Relaxed structures from a DFT study of these cases:
- C in place of one Ta atom 0.8 Å below the Si-terminated TaSi2(10-12) surface
- C in place of one Ta atom 1.2 Å below the Si-terminated TaSi2(10-12) surface
- C in place of one Ta atom 3.3 Å below the Si-terminated TaSi2(10-12) surface
- C in place of one Ta atom 4.2 Å below the Si-terminated TaSi2(10-12) surface

They can include metastable forms, forms that only their symmetry keeps from distorting, and reference structures, such as a clean host or a free molecule. Many lattices were held, and may come from another functional. Learned potentials proposed many of the starting structures, and made any amorphous part.

A slab (1 C, 52 Si and 23 Ta atoms), relaxed in rev-vdW-DF2 with the first 24 atoms held:
76
Lattice="9.6002 0 0 0 10.607 0 0 0 23.9" pbc="T T F"
Si 1.147 6.573 5.538
Si 5.947 6.573 5.538
Si 3.547 10.157 5.5
Si 8.347 10.157 5.5
Si 2.4 2.47 5.988
Si 7.2 2.47 5.988
Si 3.654 5.536 6.361
Si 8.454 5.536 6.361
Ta 1.2 9.047 6.38
Ta 6 9.047 6.38
Ta 0 1.433 6.81
Ta 4.8 1.433 6.81
Ta 1.2 4.425 7.24
Ta 6 4.425 7.24
Si 3.654 7.937 7.259
Si 8.454 7.937 7.259
Si 2.4 0.395 7.632
Si 7.2 0.395 7.632
Si 3.547 3.315 8.12
Si 8.347 3.315 8.12
Si 1.147 6.899 8.082
Si 5.947 6.899 8.082
Si 0 9.819 8.569
Si 4.8 9.819 8.569
Si 6.049 2.263 8.926
Si 1.243 2.264 8.961
Ta 3.596 5.788 8.979
Ta 8.401 5.785 8.986
Ta 2.388 8.772 9.408
Ta 7.189 8.778 9.396
Ta 3.592 1.167 9.83
Ta 8.39 1.153 9.817
Si 1.262 4.679 9.822
Si 6.058 4.661 9.823
Si 4.788 7.756 10.215
Si 0.011 7.764 10.253
Si 1.132 0.063 10.716
Si 5.926 0.052 10.686
Si 8.358 3.637 10.723
Si 3.557 3.651 10.673
Si 7.171 6.601 11.112
Si 2.394 6.614 11.165
Ta 5.996 2.534 11.54
Si 3.631 9.634 11.545
Si 8.433 9.641 11.54
Ta 1.17 2.582 11.618
Ta 0.033 5.562 11.938
Ta 4.837 5.537 11.964
Si 3.635 1.432 12.439
Si 8.444 1.435 12.4
Ta 5.996 8.532 12.394
Ta 1.132 8.509 12.557
Si 2.479 4.507 12.764
Si 7.245 4.525 12.814
Si 5.863 0.35 13.216
Si 1.131 0.458 13.26
Si 8.212 7.329 13.318
Si 3.509 7.409 13.315
Si 4.813 3.217 13.804
Si 5.961 6.491 14.144
Ta 3.536 9.88 14.108
Ta 8.352 9.899 14.061
Si 0.018 3.991 14.156
Si 1.335 6.252 14.231
Ta 7.166 2.069 14.523
Ta 2.355 2.392 14.479
C 7.794 4.075 14.615
Ta 3.761 5.258 14.895
Si 6.012 9.219 15.087
Si 4.806 1.21 15.346
Si 1.201 9.617 15.321
Si 0.089 1.193 15.375
Si 9.439 7.726 15.368
Si 6.22 4.328 15.671
Si 4.182 7.736 15.672
Si 1.545 4.438 15.991

A slab (1 C, 52 Si and 23 Ta atoms), relaxed in rev-vdW-DF2 with the first 24 atoms held:
76
Lattice="9.6002 0 0 0 10.607 0 0 0 23.9" pbc="T T F"
Si 1.147 6.573 5.538
Si 5.947 6.573 5.538
Si 3.547 10.157 5.5
Si 8.347 10.157 5.5
Si 2.4 2.47 5.988
Si 7.2 2.47 5.988
Si 3.654 5.536 6.361
Si 8.454 5.536 6.361
Ta 1.2 9.047 6.38
Ta 6 9.047 6.38
Ta 0 1.433 6.81
Ta 4.8 1.433 6.81
Ta 1.2 4.425 7.24
Ta 6 4.425 7.24
Si 3.654 7.937 7.259
Si 8.454 7.937 7.259
Si 2.4 0.395 7.632
Si 7.2 0.395 7.632
Si 3.547 3.315 8.12
Si 8.347 3.315 8.12
Si 1.147 6.899 8.082
Si 5.947 6.899 8.082
Si 0 9.819 8.569
Si 4.8 9.819 8.569
Si 1.249 2.264 8.931
Si 6.055 2.269 8.936
Ta 3.599 5.789 8.984
Ta 8.401 5.79 8.995
Ta 2.39 8.768 9.405
Ta 7.185 8.772 9.407
Ta 8.401 1.145 9.815
Ta 3.594 1.165 9.82
Si 1.269 4.666 9.807
Si 6.054 4.681 9.849
Si 4.785 7.755 10.219
Si 0 7.754 10.254
Si 1.136 0.035 10.702
Si 5.926 0.078 10.7
Si 8.348 3.643 10.666
Si 3.571 3.661 10.679
Si 2.383 6.607 11.156
Si 7.179 6.571 11.175
Ta 1.199 2.544 11.547
Si 3.619 9.649 11.548
Ta 6.03 2.579 11.564
Si 8.411 9.617 11.557
Ta 0.039 5.531 11.894
Ta 4.783 5.591 11.987
Si 8.477 1.427 12.415
Si 3.676 1.456 12.407
Ta 5.965 8.551 12.393
Ta 1.086 8.499 12.549
Si 2.414 4.484 12.765
Si 7.39 4.438 13.015
Si 1.141 0.441 13.204
Si 5.904 0.381 13.282
Si 3.357 7.418 13.337
Si 8.157 7.167 13.446
Si 4.846 3.302 13.829
Si 9.529 3.467 13.806
Ta 8.302 9.835 14.09
Ta 3.541 9.921 14.11
Si 1.214 6.245 14.21
Si 5.591 6.77 14.311
Ta 2.395 2.317 14.447
C 7.124 5.785 14.379
Ta 7.207 2.167 14.502
Ta 3.578 5.224 14.942
Si 5.912 9.092 15.096
Si 1.202 9.681 15.249
Si 0.031 1.302 15.331
Si 4.872 1.252 15.368
Si 9.464 7.796 15.415
Si 6.283 4.455 15.537
Si 1.22 4.277 15.732
Si 3.814 7.73 15.755

A slab (1 C, 52 Si and 23 Ta atoms), relaxed in rev-vdW-DF2 with the first 24 atoms held:
76
Lattice="9.6002 0 0 0 10.607 0 0 0 23.9" pbc="T T F"
Si 1.147 6.573 5.538
Si 5.947 6.573 5.538
Si 3.547 10.157 5.5
Si 8.347 10.157 5.5
Si 2.4 2.47 5.988
Si 7.2 2.47 5.988
Si 3.654 5.536 6.361
Si 8.454 5.536 6.361
Ta 1.2 9.047 6.38
Ta 6 9.047 6.38
Ta 0 1.433 6.81
Ta 4.8 1.433 6.81
Ta 1.2 4.425 7.24
Ta 6 4.425 7.24
Si 3.654 7.937 7.259
Si 8.454 7.937 7.259
Si 2.4 0.395 7.632
Si 7.2 0.395 7.632
Si 3.547 3.315 8.12
Si 8.347 3.315 8.12
Si 1.147 6.899 8.082
Si 5.947 6.899 8.082
Si 0 9.819 8.569
Si 4.8 9.819 8.569
Si 1.26 2.263 8.934
Si 6.052 2.26 8.911
Ta 3.585 5.784 8.973
Ta 8.384 5.788 9.002
Ta 2.383 8.77 9.414
Ta 7.191 8.769 9.407
Ta 3.601 1.164 9.827
Ta 8.395 1.162 9.825
Si 1.231 4.681 9.848
Si 6.044 4.662 9.82
Si 4.788 7.756 10.203
Si 9.592 7.75 10.224
Si 5.942 0.03 10.712
Si 1.131 0.062 10.728
Si 8.388 3.644 10.674
Si 3.544 3.655 10.673
Si 2.386 6.57 11.141
Si 7.2 6.588 11.191
Ta 6.014 2.501 11.508
Si 3.648 9.632 11.541
Ta 1.209 2.546 11.581
Si 8.448 9.634 11.56
Ta 0.009 5.574 12.049
Ta 4.817 5.566 11.972
Si 3.663 1.417 12.428
Si 8.46 1.396 12.423
Ta 1.201 8.51 12.398
Ta 5.948 8.491 12.418
Si 7.16 4.455 12.694
Si 2.413 4.539 12.77
Si 3.534 7.43 13.247
Si 8.351 7.555 13.242
Si 5.966 0.348 13.343
Si 1.16 0.342 13.408
Si 4.768 3.344 13.598
Si 0.012 3.303 13.815
Ta 3.564 9.87 14.117
Ta 8.383 9.922 14.144
Si 5.933 6.448 14.325
Si 1.316 6.506 14.349
Ta 2.42 2.301 14.494
Ta 7.185 2.317 14.482
C 9.559 5.135 14.643
Ta 3.633 5.288 14.909
Si 7.707 4.879 14.982
Si 1.103 8.879 15.08
Si 6.072 8.874 15.103
Si 4.788 1.173 15.372
Si 0.031 1.372 15.386
Si 1.395 4.341 15.719
Si 3.856 7.758 15.672
Si 5.284 3.513 15.906

A slab (1 C, 52 Si and 23 Ta atoms), relaxed in rev-vdW-DF2 with the first 24 atoms held:
76
Lattice="9.6002 0 0 0 10.607 0 0 0 23.9" pbc="T T F"
Si 1.147 6.573 5.538
Si 5.947 6.573 5.538
Si 3.547 10.157 5.5
Si 8.347 10.157 5.5
Si 2.4 2.47 5.988
Si 7.2 2.47 5.988
Si 3.654 5.536 6.361
Si 8.454 5.536 6.361
Ta 1.2 9.047 6.38
Ta 6 9.047 6.38
Ta 0 1.433 6.81
Ta 4.8 1.433 6.81
Ta 1.2 4.425 7.24
Ta 6 4.425 7.24
Si 3.654 7.937 7.259
Si 8.454 7.937 7.259
Si 2.4 0.395 7.632
Si 7.2 0.395 7.632
Si 3.547 3.315 8.12
Si 8.347 3.315 8.12
Si 1.147 6.899 8.082
Si 5.947 6.899 8.082
Si 0 9.819 8.569
Si 4.8 9.819 8.569
Si 1.254 2.27 8.93
Si 6.054 2.269 8.925
Ta 3.589 5.788 8.979
Ta 8.394 5.789 8.975
Ta 2.385 8.775 9.41
Ta 7.197 8.759 9.412
Ta 3.604 1.17 9.827
Ta 8.397 1.16 9.845
Si 1.242 4.686 9.825
Si 6.047 4.68 9.822
Si 9.593 7.75 10.228
Si 4.792 7.752 10.214
Si 5.945 0.048 10.661
Si 1.124 0.063 10.69
Si 8.333 3.646 10.712
Si 3.539 3.654 10.691
Si 2.372 6.577 11.152
Si 7.19 6.553 11.159
Ta 5.983 2.525 11.532
Si 3.654 9.644 11.54
Ta 1.172 2.555 11.569
Si 8.454 9.656 11.576
Ta 4.8 5.565 11.939
Ta 0.014 5.554 11.972
Si 3.643 1.449 12.425
Ta 1.205 8.54 12.42
Ta 5.978 8.52 12.393
Si 8.31 1.502 12.518
Si 2.406 4.512 12.796
Si 7.172 4.512 12.823
Si 1.078 0.434 13.209
Si 5.996 0.413 13.214
Si 3.548 7.415 13.275
Si 8.337 7.429 13.303
Si 0.014 3.301 13.799
Si 4.922 3.224 13.861
Ta 3.459 9.884 14.108
Si 6.023 6.404 14.169
Ta 8.291 9.943 14.229
Si 1.216 6.351 14.273
Ta 2.46 2.323 14.499
Ta 3.668 5.253 14.902
Ta 8.415 5.279 14.934
Si 5.854 8.964 14.99
Si 1.195 8.803 15.1
C 6.628 0.298 15.153
Si 4.974 1.119 15.362
Si 0.889 0.588 15.576
Si 1.19 4.336 15.749
Si 3.753 7.717 15.712
Si 8.685 7.686 15.733
Si 6.036 4.62 15.802

A slab (1 C, 52 Si and 23 Ta atoms), relaxed in rev-vdW-DF2 with the first 24 atoms held:
76
Lattice="9.6002 0 0 0 10.607 0 0 0 23.9" pbc="T T F"
Si 1.147 6.573 5.538
Si 5.947 6.573 5.538
Si 3.547 10.157 5.5
Si 8.347 10.157 5.5
Si 2.4 2.47 5.988
Si 7.2 2.47 5.988
Si 3.654 5.536 6.361
Si 8.454 5.536 6.361
Ta 1.2 9.047 6.38
Ta 6 9.047 6.38
Ta 0 1.433 6.81
Ta 4.8 1.433 6.81
Ta 1.2 4.425 7.24
Ta 6 4.425 7.24
Si 3.654 7.937 7.259
Si 8.454 7.937 7.259
Si 2.4 0.395 7.632
Si 7.2 0.395 7.632
Si 3.547 3.315 8.12
Si 8.347 3.315 8.12
Si 1.147 6.899 8.082
Si 5.947 6.899 8.082
Si 0 9.819 8.569
Si 4.8 9.819 8.569
Si 1.25 2.265 8.927
Si 6.059 2.256 8.894
Ta 3.584 5.789 8.978
Ta 8.383 5.797 8.977
Ta 2.389 8.771 9.412
Ta 7.192 8.761 9.416
Ta 3.602 1.163 9.829
Ta 8.403 1.159 9.847
Si 1.233 4.688 9.818
Si 6.046 4.677 9.827
Si 4.797 7.757 10.213
Si 9.584 7.751 10.235
Si 1.11 0.046 10.701
Si 5.934 0.027 10.74
Si 8.341 3.643 10.69
Si 3.52 3.661 10.665
Si 2.368 6.585 11.141
Si 7.181 6.556 11.189
Ta 6.02 2.507 11.449
Ta 1.163 2.544 11.546
Si 3.667 9.613 11.571
Si 8.452 9.647 11.571
Ta 9.597 5.541 11.984
Ta 4.791 5.569 11.973
Si 3.625 1.395 12.402
Ta 1.195 8.524 12.434
Ta 5.974 8.534 12.414
Si 8.286 1.475 12.567
Si 2.351 4.508 12.773
Si 7.194 4.452 12.815
Si 1.15 0.411 13.223
Si 3.539 7.435 13.277
Si 8.348 7.402 13.31
Si 6.092 0.458 13.429
Si 4.744 3.329 13.396
Si 9.567 3.252 13.795
Ta 3.543 9.925 14.166
Ta 8.412 9.85 14.151
Si 1.215 6.386 14.296
Si 5.98 6.387 14.29
Ta 2.475 2.372 14.481
Ta 3.61 5.18 14.89
Ta 8.405 5.245 14.937
Si 6.045 8.839 15.042
Si 1.214 8.907 15.097
C 4.622 3.098 15.268
Si 0.66 0.765 15.528
Si 4.782 1.198 15.508
Si 6.059 4.313 15.737
Si 8.797 7.637 15.741
Si 3.932 7.667 15.69
Si 1.127 4.331 15.75

A slab (1 C, 52 Si and 23 Ta atoms), relaxed in rev-vdW-DF2 with the first 24 atoms held:
76
Lattice="9.6002 0 0 0 10.607 0 0 0 23.9" pbc="T T F"
Si 1.147 6.573 5.538
Si 5.947 6.573 5.538
Si 3.547 10.157 5.5
Si 8.347 10.157 5.5
Si 2.4 2.47 5.988
Si 7.2 2.47 5.988
Si 3.654 5.536 6.361
Si 8.454 5.536 6.361
Ta 1.2 9.047 6.38
Ta 6 9.047 6.38
Ta 0 1.433 6.81
Ta 4.8 1.433 6.81
Ta 1.2 4.425 7.24
Ta 6 4.425 7.24
Si 3.654 7.937 7.259
Si 8.454 7.937 7.259
Si 2.4 0.395 7.632
Si 7.2 0.395 7.632
Si 3.547 3.315 8.12
Si 8.347 3.315 8.12
Si 1.147 6.899 8.082
Si 5.947 6.899 8.082
Si 0 9.819 8.569
Si 4.8 9.819 8.569
Si 1.253 2.261 8.929
Si 6.052 2.263 8.941
Ta 3.599 5.808 8.989
Ta 8.381 5.782 8.979
Ta 2.395 8.763 9.408
Ta 7.189 8.768 9.379
Ta 3.61 1.147 9.839
Ta 8.406 1.173 9.807
Si 1.237 4.663 9.824
Si 6.047 4.673 9.837
Si 9.561 7.755 10.199
Si 4.923 7.791 10.397
Si 1.091 0.045 10.712
Si 5.988 0.064 10.704
Si 3.545 3.669 10.696
Si 8.329 3.652 10.678
Si 2.328 6.551 11.124
Si 7.124 6.652 11.123
Ta 1.203 2.531 11.544
Si 3.541 9.638 11.543
Si 8.42 9.656 11.516
Ta 5.991 2.542 11.568
Ta 4.76 5.593 11.977
Ta 9.564 5.556 11.957
Si 3.647 1.438 12.426
Si 8.448 1.446 12.405
C 4.757 8.231 12.4
Ta 1.125 8.499 12.396
Si 2.336 4.502 12.8
Si 7.161 4.518 12.781
Si 1.14 0.338 13.321
Si 5.972 0.343 13.349
Si 3.262 7.325 13.321
Si 8.314 7.391 13.273
Si 4.774 3.262 13.823
Si 9.58 3.251 13.802
Si 6.04 8.543 13.767
Ta 3.527 9.819 14.086
Ta 8.372 9.873 14.071
Si 5.983 6.205 14.35
Si 1.099 6.412 14.351
Ta 2.372 2.275 14.476
Ta 7.178 2.277 14.491
Ta 8.38 5.226 14.913
Ta 3.582 5.253 14.923
Si 1.165 8.877 15.076
Si 0.035 1.213 15.339
Si 4.807 1.244 15.309
Si 4.043 7.748 15.589
Si 1.158 4.318 15.704
Si 8.679 7.702 15.683
Si 5.93 4.24 15.788

A slab (1 C, 52 Si and 23 Ta atoms), relaxed in rev-vdW-DF2 with the first 24 atoms held:
76
Lattice="9.6002 0 0 0 10.607 0 0 0 23.9" pbc="T T F"
Si 1.147 6.573 5.538
Si 5.947 6.573 5.538
Si 3.547 10.157 5.5
Si 8.347 10.157 5.5
Si 2.4 2.47 5.988
Si 7.2 2.47 5.988
Si 3.654 5.536 6.361
Si 8.454 5.536 6.361
Ta 1.2 9.047 6.38
Ta 6 9.047 6.38
Ta 0 1.433 6.81
Ta 4.8 1.433 6.81
Ta 1.2 4.425 7.24
Ta 6 4.425 7.24
Si 3.654 7.937 7.259
Si 8.454 7.937 7.259
Si 2.4 0.395 7.632
Si 7.2 0.395 7.632
Si 3.547 3.315 8.12
Si 8.347 3.315 8.12
Si 1.147 6.899 8.082
Si 5.947 6.899 8.082
Si 0 9.819 8.569
Si 4.8 9.819 8.569
Si 1.255 2.265 8.925
Si 6.049 2.263 8.941
Ta 3.587 5.782 8.955
Ta 8.38 5.79 8.981
Ta 2.407 8.759 9.424
Ta 7.204 8.774 9.371
Ta 3.603 1.161 9.829
Ta 8.411 1.176 9.817
Si 1.23 4.675 9.817
Si 6.055 4.673 9.824
Si 9.565 7.765 10.205
Si 4.877 7.683 10.35
Si 1.089 0.069 10.705
Si 3.53 3.653 10.669
Si 8.343 3.659 10.671
Si 5.915 10.577 10.811
Si 2.367 6.558 11.108
Si 7.085 6.71 11.141
Ta 1.192 2.556 11.535
Si 3.509 9.702 11.53
Si 8.439 9.662 11.53
Ta 5.99 2.53 11.558
Ta 4.754 5.507 11.943
Ta 9.57 5.58 11.954
Si 3.61 1.512 12.42
Si 8.463 1.464 12.419
Ta 1.178 8.536 12.378
C 5.195 9.475 12.438
Si 7.186 4.517 12.74
Si 2.348 4.527 12.785
Si 1.154 0.388 13.328
Si 3.341 7.327 13.281
Si 8.356 7.446 13.253
Si 5.997 0.423 13.402
Si 4.796 3.295 13.817
Si 9.597 3.292 13.8
Si 6.144 8.604 13.801
Ta 3.549 9.921 14.072
Ta 8.415 9.909 14.101
Si 5.984 6.244 14.212
Si 1.17 6.474 14.302
Ta 2.38 2.336 14.499
Ta 7.212 2.353 14.501
Ta 3.602 5.282 14.91
Ta 8.39 5.28 14.875
Si 1.205 8.904 15.067
Si 0.058 1.282 15.345
Si 4.81 1.294 15.323
Si 4.229 7.824 15.483
Si 1.176 4.401 15.687
Si 8.717 7.732 15.67
Si 5.965 4.328 15.757

A slab (1 C, 52 Si and 23 Ta atoms), relaxed in rev-vdW-DF2 with the first 24 atoms held:
76
Lattice="9.6002 0 0 0 10.607 0 0 0 23.9" pbc="T T F"
Si 1.147 6.573 5.538
Si 5.947 6.573 5.538
Si 3.547 10.157 5.5
Si 8.347 10.157 5.5
Si 2.4 2.47 5.988
Si 7.2 2.47 5.988
Si 3.654 5.536 6.361
Si 8.454 5.536 6.361
Ta 1.2 9.047 6.38
Ta 6 9.047 6.38
Ta 0 1.433 6.81
Ta 4.8 1.433 6.81
Ta 1.2 4.425 7.24
Ta 6 4.425 7.24
Si 3.654 7.937 7.259
Si 8.454 7.937 7.259
Si 2.4 0.395 7.632
Si 7.2 0.395 7.632
Si 3.547 3.315 8.12
Si 8.347 3.315 8.12
Si 1.147 6.899 8.082
Si 5.947 6.899 8.082
Si 0 9.819 8.569
Si 4.8 9.819 8.569
Si 6.058 2.248 8.941
Si 1.258 2.269 8.925
Ta 3.594 5.777 8.973
Ta 8.378 5.787 8.98
Ta 2.4 8.759 9.434
Ta 7.181 8.754 9.423
Ta 3.605 1.175 9.816
Ta 8.419 1.171 9.807
Si 1.237 4.67 9.829
Si 6.037 4.665 9.83
Si 9.577 7.743 10.233
Si 4.758 7.803 10.18
Si 5.929 0.049 10.714
Si 1.142 0.056 10.713
Si 3.536 3.645 10.69
Si 8.356 3.635 10.687
Si 2.397 6.543 11.148
Si 7.241 6.456 11.197
Ta 1.192 2.539 11.543
Si 3.644 9.716 11.532
Si 8.499 9.684 11.506
Ta 6.002 2.521 11.567
C 5.837 7.594 11.704
Ta 4.801 5.49 12.012
Ta 9.586 5.551 12
Si 3.645 1.449 12.423
Si 8.467 1.439 12.408
Ta 1.206 8.518 12.401
Si 2.382 4.463 12.814
Si 7.214 4.456 12.819
Si 1.159 0.349 13.313
Si 5.976 0.307 13.318
Si 3.301 7.297 13.356
Si 8.438 7.381 13.405
Si 6.003 8.482 13.387
Si 0.024 3.219 13.842
Si 4.817 3.202 13.843
Ta 3.553 9.836 14.078
Ta 8.409 9.86 14.054
Si 6.071 6.183 14.388
Si 1.191 6.412 14.371
Ta 2.41 2.24 14.518
Ta 7.217 2.222 14.507
Ta 3.66 5.215 14.91
Ta 8.452 5.203 14.956
Si 1.205 8.938 15.102
Si 4.874 1.178 15.311
Si 0.069 1.182 15.36
Si 4.367 7.786 15.459
Si 1.233 4.319 15.713
Si 5.993 4.204 15.8
Si 8.805 7.698 15.769

A slab (1 C, 52 Si and 23 Ta atoms), relaxed in rev-vdW-DF2 with the first 24 atoms held:
76
Lattice="9.6002 0 0 0 10.607 0 0 0 23.9" pbc="T T F"
Si 1.147 6.573 5.538
Si 5.947 6.573 5.538
Si 3.547 10.157 5.5
Si 8.347 10.157 5.5
Si 2.4 2.47 5.988
Si 7.2 2.47 5.988
Si 3.654 5.536 6.361
Si 8.454 5.536 6.361
Ta 1.2 9.047 6.38
Ta 6 9.047 6.38
Ta 0 1.433 6.81
Ta 4.8 1.433 6.81
Ta 1.2 4.425 7.24
Ta 6 4.425 7.24
Si 3.654 7.937 7.259
Si 8.454 7.937 7.259
Si 2.4 0.395 7.632
Si 7.2 0.395 7.632
Si 3.547 3.315 8.12
Si 8.347 3.315 8.12
Si 1.147 6.899 8.082
Si 5.947 6.899 8.082
Si 0 9.819 8.569
Si 4.8 9.819 8.569
Si 1.257 2.273 8.93
Ta 3.588 5.8 8.97
Ta 8.383 5.776 8.986
Si 6.013 2.239 9.056
Ta 2.39 8.77 9.41
Ta 7.184 8.788 9.419
Ta 8.437 1.146 9.798
Ta 3.599 1.162 9.79
Si 1.249 4.664 9.833
Si 6.059 4.641 9.862
Si 4.815 7.772 10.207
Si 9.581 7.754 10.211
Si 6.004 0.233 10.631
Si 1.134 0.056 10.722
Si 3.602 3.645 10.68
Si 8.275 3.63 10.67
Si 2.359 6.573 11.139
Si 7.171 6.598 11.143
Si 3.637 9.6 11.543
Ta 1.2 2.566 11.557
Si 8.46 9.652 11.551
Ta 4.793 5.604 11.955
Ta 9.577 5.55 11.976
Si 3.49 1.356 12.292
Si 8.471 1.5 12.417
Ta 1.167 8.515 12.408
Ta 5.955 8.528 12.453
Si 7.128 4.385 12.742
Si 2.394 4.525 12.774
Si 6.253 0.4 13.07
Si 1.135 0.372 13.346
Si 3.496 7.425 13.294
Si 8.294 7.412 13.294
C 4.84 1.578 13.675
Si 4.958 3.547 13.65
Si 0.015 3.3 13.806
Ta 3.567 9.946 14.089
Ta 8.395 9.873 14.16
Si 1.179 6.441 14.299
Si 6.011 6.412 14.253
Ta 2.424 2.319 14.479
Ta 7.191 2.347 14.498
Ta 8.395 5.246 14.909
Ta 3.598 5.269 14.926
Si 1.254 8.918 15.056
Si 5.963 9.295 15.12
Si 0.044 1.328 15.341
Si 4.864 1.187 15.61
Si 4.155 7.709 15.636
Si 1.194 4.352 15.705
Si 8.787 7.672 15.682
Si 5.944 4.357 15.757

A slab (1 C, 52 Si and 23 Ta atoms), relaxed in rev-vdW-DF2 with the first 24 atoms held:
76
Lattice="9.6002 0 0 0 10.607 0 0 0 23.9" pbc="T T F"
Si 1.147 6.573 5.538
Si 5.947 6.573 5.538
Si 3.547 10.157 5.5
Si 8.347 10.157 5.5
Si 2.4 2.47 5.988
Si 7.2 2.47 5.988
Si 3.654 5.536 6.361
Si 8.454 5.536 6.361
Ta 1.2 9.047 6.38
Ta 6 9.047 6.38
Ta 0 1.433 6.81
Ta 4.8 1.433 6.81
Ta 1.2 4.425 7.24
Ta 6 4.425 7.24
Si 3.654 7.937 7.259
Si 8.454 7.937 7.259
Si 2.4 0.395 7.632
Si 7.2 0.395 7.632
Si 3.547 3.315 8.12
Si 8.347 3.315 8.12
Si 1.147 6.899 8.082
Si 5.947 6.899 8.082
Si 0 9.819 8.569
Si 4.8 9.819 8.569
Si 1.252 2.265 8.934
Ta 3.588 5.784 8.976
Ta 8.373 5.794 8.973
Si 6 2.211 9.115
Ta 2.387 8.778 9.412
Ta 7.188 8.777 9.395
Ta 8.428 1.135 9.796
Ta 3.575 1.155 9.81
Si 1.226 4.659 9.822
Si 6.061 4.614 9.861
Si 4.805 7.767 10.216
Si 9.576 7.757 10.219
Si 8.293 3.64 10.624
Si 1.11 0.051 10.732
Si 5.97 0.157 10.693
Si 3.532 3.636 10.672
Si 2.359 6.576 11.131
Si 7.152 6.624 11.139
Si 3.675 9.629 11.545
Ta 1.125 2.546 11.556
Si 8.418 9.667 11.558
Ta 9.561 5.541 11.97
Ta 4.776 5.585 11.973
Si 3.536 1.335 12.389
Si 8.251 1.463 12.408
Ta 1.182 8.507 12.412
Ta 5.988 8.603 12.425
C 6.746 2.686 12.788
Si 2.34 4.511 12.753
Si 7.191 4.565 12.785
Si 4.938 3.176 13.02
Si 1.151 0.352 13.348
Si 3.519 7.396 13.255
Si 8.334 7.436 13.285
Si 0.009 3.267 13.856
Si 5.878 0.212 14.125
Ta 3.515 9.805 14.098
Si 6.006 6.391 14.23
Ta 8.365 9.901 14.153
Si 1.228 6.414 14.256
Ta 2.401 2.36 14.446
Ta 7.279 2.334 14.728
Ta 3.699 5.107 14.847
Ta 8.447 5.296 14.969
Si 1.183 8.839 15.076
Si 5.979 8.712 15.181
Si 0.177 1.239 15.38
Si 4.779 2.508 15.54
Si 1.209 4.402 15.706
Si 3.783 7.572 15.671
Si 8.579 7.734 15.71
Si 6.129 4.5 15.866
